Relaxed structures: F-43m YNiSb(110) on I4/mmm RbAgO(101)

4 cells of YNiSb(110) on 2 of RbAgO(101), with [1-1-2] along [1-1-1]; the film is strained by +3.7% and −1.8% in the plane and −0.5% along its normal. The learned potential PET-MAD placed the film on the substrate, for up to three pairs of terminations. DFT then relaxed up to 6 Å on each side of the interface, with the rest of the substrate held and the rest of the film rigid, and the same atoms of each slab alone.

The interface (32 Ag, 40 Ni, 32 O, 32 Rb, 40 Sb and 40 Y atoms), relaxed in r2SCAN+rVV10:
216
Lattice="7.6112 0 0 2.1687 15.067 0 0 0 56" pbc="T T F"
Rb 5.348 2.73 7.291
Rb 6.432 10.263 7.291
O 5.785 4.985 8.38
O 6.87 12.518 8.38
Rb 1.988 1.783 8.935
Ag 5.737 6.931 8.934
Rb 3.072 9.316 8.935
Ag 6.821 14.464 8.934
Ag 7.664 4.673 9.08
Ag 8.748 12.207 9.08
O 4.638 1.367 9.577
O 5.723 8.901 9.577
O 1.921 4.353 9.837
O 3.005 11.887 9.837
Ag 6.516 1.05 10.384
Ag 7.6 8.583 10.384
Ag 1.91 6.304 10.474
Ag 2.994 13.837 10.474
Rb 4.491 3.999 10.681
Rb 5.575 11.532 10.681
O 0.786 0.716 11.153
O 1.871 8.25 11.153
Rb 3.399 0.487 12.191
Rb 4.483 8.021 12.191
Rb 0.936 3.291 12.263
Rb 2.02 10.825 12.263
O 3.527 3.056 13.262
O 4.612 10.589 13.262
Rb 8.551 7.409 13.777
Rb 9.636 14.942 13.777
Ag 5.422 2.774 13.981
Ag 3.518 4.971 13.981
Ag 6.506 10.308 13.981
Ag 4.603 12.505 13.981
O 7.316 2.511 14.707
O 3.527 6.884 14.707
O 8.4 10.044 14.707
O 4.612 14.417 14.707
Ag 7.325 4.423 15.432
Ag 5.422 6.62 15.432
Ag 8.409 11.957 15.432
Ag 6.506 14.154 15.432
Rb 2.292 1.986 15.636
Rb 3.377 9.519 15.636
O 7.316 6.338 16.151
O 8.4 13.872 16.151
Rb 6.383 1.397 17.195
Rb 2.292 6.118 17.195
Rb 7.467 8.931 17.195
Rb 3.377 13.652 17.195
O 1.359 1.177 18.24
O 2.443 8.711 18.24
Rb 6.383 5.53 18.755
Rb 7.467 13.063 18.755
Ag 3.253 0.895 18.959
Ag 1.35 3.092 18.959
Ag 4.337 8.429 18.959
Ag 2.434 10.626 18.959
O 5.147 0.632 19.684
O 1.359 5.005 19.684
O 6.232 8.165 19.684
O 2.443 12.538 19.684
Ag 5.156 2.544 20.41
Ag 3.253 4.741 20.41
Ag 6.241 10.078 20.41
Ag 4.337 12.275 20.41
Rb 0.123 0.107 20.613
Rb 1.208 7.64 20.613
O 5.147 4.46 21.129
O 6.232 11.993 21.129
Rb 5.322 7.09 22.121
Rb 8.895 11.713 22.142
Rb 6.504 14.55 22.149
Rb 7.659 4.137 22.171
O 9.25 14.257 23.21
O 7.637 6.635 23.402
Rb 3.895 3.804 23.582
Ag 6.775 1.125 23.833
Rb 5.777 11.103 23.789
Ag 3.56 14.078 23.912
Ag 7.998 8.525 24.151
O 6.236 3.026 24.271
O 5.459 13.855 24.576
Ag 1.39 5.826 24.699
O 8.136 10.45 24.754
Rb 3.027 10.754 25.367
Rb 8.131 13.255 25.467
Ag 7.505 3.218 25.829
Rb 5.579 6.16 25.761
Rb 3.256 1.46 25.929
O 2.91 5.18 25.914
Ag 2.305 7.726 26.389
O 4.32 8.598 26.359
Ag 5.056 12.987 26.549
Ag 7.913 9.663 27.005
O 1.063 3.249 27.534
Y 2.366 4.94 27.941
Y 4.782 9.173 28.281
Y 7.62 1.691 28.643
Sb 7.501 7.093 28.61
Sb 4.974 3.349 28.67
Ni 7.322 4.495 28.758
Ni 2.056 8.402 28.822
Sb 2.143 11.054 28.756
Ni 4.616 11.931 28.781
Y 7.121 12.862 28.816
Sb 4.587 14.756 28.763
Ni 4.908 0.677 28.907
Sb 3.447 7.226 30.685
Ni 3.497 4.458 30.809
Y 6.027 5.421 30.842
Ni 5.934 8.193 30.849
Y 3.61 1.663 30.919
Sb 1.037 3.564 30.899
Y 8.464 9.194 30.929
Sb 5.864 10.974 30.878
Y 3.342 12.941 30.946
Sb 8.407 14.806 30.884
Ni 1.079 0.691 30.961
Ni 8.402 11.968 30.951
Ni 4.902 0.655 33.124
Y 7.413 1.657 33.108
Sb 4.828 3.531 33.099
Ni 7.346 4.442 33.098
Y 2.279 5.43 33.057
Sb 7.263 7.252 33.095
Ni 2.156 8.178 33.109
Y 4.683 9.128 33.061
Sb 2.101 11.036 33.13
Ni 4.62 11.913 33.128
Y 7.125 12.936 33.101
Sb 4.551 14.822 33.127
Ni 1.087 0.657 35.315
Y 3.614 1.638 35.316
Sb 1.02 3.507 35.315
Ni 3.532 4.423 35.315
Y 6.059 5.405 35.316
Sb 3.465 7.274 35.315
Ni 5.977 8.19 35.315
Y 8.504 9.172 35.316
Sb 5.91 11.041 35.315
Ni 8.422 11.957 35.315
Y 3.338 12.938 35.316
Sb 8.355 14.807 35.315
Ni 4.893 0.657 37.536
Y 7.42 1.638 37.537
Sb 4.825 3.507 37.535
Ni 7.338 4.423 37.536
Y 2.253 5.405 37.537
Sb 7.27 7.274 37.535
Ni 2.172 8.19 37.536
Y 4.698 9.172 37.537
Sb 2.104 11.041 37.535
Ni 4.617 11.957 37.536
Y 7.143 12.938 37.537
Sb 4.549 14.807 37.535
Ni 1.087 0.657 39.757
Y 3.614 1.638 39.757
Sb 1.02 3.507 39.756
Ni 3.532 4.423 39.757
Y 6.059 5.405 39.757
Sb 3.465 7.274 39.756
Ni 5.977 8.19 39.757
Y 8.504 9.172 39.757
Sb 5.91 11.041 39.756
Ni 8.422 11.957 39.757
Y 3.338 12.938 39.757
Sb 8.355 14.807 39.756
Ni 4.893 0.657 41.978
Y 7.42 1.638 41.978
Sb 4.825 3.507 41.977
Ni 7.338 4.423 41.978
Y 2.253 5.405 41.978
Sb 7.27 7.274 41.977
Ni 2.172 8.19 41.978
Y 4.698 9.172 41.978
Sb 2.104 11.041 41.977
Ni 4.617 11.957 41.978
Y 7.143 12.938 41.978
Sb 4.549 14.807 41.977
Ni 1.087 0.657 44.199
Y 3.614 1.638 44.199
Sb 1.02 3.507 44.198
Ni 3.532 4.423 44.199
Y 6.059 5.405 44.199
Sb 3.465 7.274 44.198
Ni 5.977 8.19 44.199
Y 8.504 9.172 44.199
Sb 5.91 11.041 44.198
Ni 8.422 11.957 44.199
Y 3.338 12.938 44.199
Sb 8.355 14.807 44.198
Ni 4.873 0.667 46.42
Y 7.41 1.645 46.413
Sb 4.832 3.502 46.433
Ni 7.318 4.434 46.42
Y 2.243 5.411 46.413
Sb 7.277 7.268 46.433
Ni 2.152 8.201 46.42
Y 4.688 9.178 46.413
Sb 2.11 11.035 46.433
Ni 4.597 11.968 46.42
Y 7.133 12.945 46.413
Sb 4.555 14.802 46.433
Ni 1.043 0.702 48.453
Ni 3.488 4.469 48.453
Ni 5.933 8.235 48.453
Ni 8.378 12.002 48.453
Y 3.652 1.617 48.645
Y 6.097 5.384 48.645
Y 8.542 9.15 48.645
Y 3.376 12.917 48.645
Sb 1.058 3.439 48.708
Sb 3.503 7.206 48.708
Sb 5.948 10.973 48.708
Sb 8.393 14.74 48.708

The strained slab of F-43m YNiSb(110) alone (40 Ni, 40 Sb and 40 Y atoms), relaxed in r2SCAN+rVV10:
120
Lattice="7.6112 0 0 2.1687 15.067 0 0 0 33.6" pbc="T T F"
Sb 4.859 3.449 6.746
Sb 7.304 7.216 6.746
Sb 2.138 10.983 6.746
Sb 4.583 14.749 6.746
Y 7.443 1.614 6.825
Y 2.277 5.381 6.825
Y 4.722 9.148 6.825
Y 7.167 12.914 6.825
Ni 4.876 0.665 7.029
Ni 7.322 4.432 7.029
Ni 2.155 8.199 7.029
Ni 4.6 11.966 7.029
Ni 1.051 0.708 9.026
Y 3.623 1.645 9.029
Sb 1.046 3.489 9.01
Ni 3.496 4.475 9.026
Y 6.068 5.412 9.029
Sb 3.491 7.256 9.01
Ni 5.941 8.241 9.026
Y 8.513 9.178 9.029
Sb 5.936 11.023 9.01
Ni 8.386 12.008 9.026
Y 3.347 12.945 9.029
Sb 8.381 14.789 9.01
Y 7.423 1.639 11.242
Sb 4.832 3.512 11.248
Y 2.256 5.406 11.242
Sb 7.277 7.279 11.248
Y 4.701 9.172 11.242
Sb 2.111 11.046 11.248
Y 7.146 12.939 11.242
Sb 4.556 14.813 11.248
Ni 4.911 0.64 11.257
Ni 7.356 4.407 11.257
Ni 2.19 8.174 11.257
Ni 4.635 11.94 11.257
Ni 1.104 0.654 13.461
Y 3.63 1.636 13.461
Sb 1.036 3.505 13.46
Ni 3.549 4.421 13.461
Y 6.075 5.403 13.461
Sb 3.481 7.272 13.46
Ni 5.994 8.188 13.461
Y 8.52 9.17 13.461
Sb 5.926 11.038 13.46
Ni 8.438 11.955 13.461
Y 3.354 12.936 13.461
Sb 8.371 14.805 13.46
Ni 4.909 0.654 15.682
Y 7.436 1.636 15.682
Sb 4.841 3.505 15.681
Ni 7.354 4.421 15.682
Y 2.269 5.403 15.682
Sb 7.286 7.272 15.681
Ni 2.188 8.188 15.682
Y 4.714 9.17 15.682
Sb 2.12 11.038 15.681
Ni 4.633 11.955 15.682
Y 7.159 12.936 15.682
Sb 4.565 14.805 15.681
Ni 1.104 0.654 17.902
Y 3.63 1.636 17.903
Sb 1.036 3.505 17.902
Ni 3.549 4.421 17.902
Y 6.075 5.403 17.903
Sb 3.481 7.272 17.902
Ni 5.994 8.188 17.902
Y 8.52 9.17 17.903
Sb 5.926 11.038 17.902
Ni 8.438 11.955 17.902
Y 3.354 12.936 17.903
Sb 8.371 14.805 17.902
Ni 4.909 0.654 20.123
Y 7.436 1.636 20.124
Sb 4.841 3.505 20.122
Ni 7.354 4.421 20.123
Y 2.269 5.403 20.124
Sb 7.286 7.272 20.122
Ni 2.188 8.188 20.123
Y 4.714 9.17 20.124
Sb 2.12 11.038 20.122
Ni 4.633 11.955 20.123
Y 7.159 12.936 20.124
Sb 4.565 14.805 20.122
Ni 1.104 0.654 22.344
Y 3.63 1.636 22.345
Sb 1.036 3.505 22.343
Ni 3.549 4.421 22.344
Y 6.075 5.403 22.345
Sb 3.481 7.272 22.343
Ni 5.994 8.188 22.344
Y 8.52 9.17 22.345
Sb 5.926 11.038 22.343
Ni 8.438 11.955 22.344
Y 3.354 12.936 22.345
Sb 8.371 14.805 22.343
Ni 4.889 0.665 24.566
Y 7.426 1.642 24.559
Sb 4.848 3.499 24.578
Ni 7.334 4.432 24.566
Y 2.26 5.409 24.559
Sb 7.293 7.266 24.578
Ni 2.168 8.199 24.566
Y 4.705 9.176 24.559
Sb 2.126 11.033 24.578
Ni 4.613 11.965 24.566
Y 7.15 12.943 24.559
Sb 4.571 14.8 24.578
Ni 1.059 0.7 26.598
Ni 3.504 4.466 26.598
Ni 5.949 8.233 26.598
Ni 8.394 12 26.598
Y 3.668 1.615 26.791
Y 6.113 5.381 26.791
Y 8.558 9.148 26.791
Y 3.392 12.915 26.791
Sb 1.074 3.437 26.853
Sb 3.519 7.204 26.853
Sb 5.964 10.971 26.853
Sb 8.409 14.738 26.853
